Relaxed structures from a DFT study of these cases:
- a (111) superlattice of perovskite SrTiO3 and BaTiO3; 1 and 1 cation planes in turn, stress-free
- perovskite BaTiO3; stress-free

They can include metastable forms, forms that only their symmetry keeps from distorting, and reference structures, such as a clean host or a free molecule. Many lattices were held, and may come from another functional. Learned potentials proposed many of the starting structures, and made any amorphous part.

A crystal, started in the perovskite structure (BaSrTi2O6), relaxed in PBEsol with the lattice free:
{"group": "R3m", "cell": {"a": 5.571, "c": 13.683}, "sites": [["Ba", "3a", 0, 0, 0.5006], ["O", "9b", 0.0004, 0.5002, 0.4945], ["O", "9b", 0.0021, 0.501, 0.9954], ["Sr", "3a", 0, 0, 0.0037], ["Ti", "3a", 0, 0, 0.2549], ["Ti", "3a", 0, 0, 0.7548]]}

A crystal, started in the perovskite structure (BaSrTi2O6), relaxed in r2SCAN+rVV10 with the lattice free:
{"group": "R3m", "cell": {"a": 5.584, "c": 13.713}, "sites": [["Ba", "3a", 0, 0, 0.5004], ["O", "9b", 0.0011, 0.5006, 0.4947], ["O", "9b", 0.0026, 0.5013, 0.9955], ["Sr", "3a", 0, 0, 0.0029], ["Ti", "3a", 0, 0, 0.2548], ["Ti", "3a", 0, 0, 0.7547]]}

A crystal, started in the perovskite structure (BaSrTi2O6), relaxed in LDA with the lattice free:
{"group": "R3m", "cell": {"a": 5.518, "c": 13.529}, "sites": [["Ba", "3a", 0, 0, 0.4998], ["O", "9b", 0.0009, 0.5005, 0.9964], ["O", "9b", 0.1668, 0.3336, 0.8291], ["Sr", "3a", 0, 0, 0.0019], ["Ti", "3a", 0, 0, 0.2526], ["Ti", "3a", 0, 0, 0.7525]]}
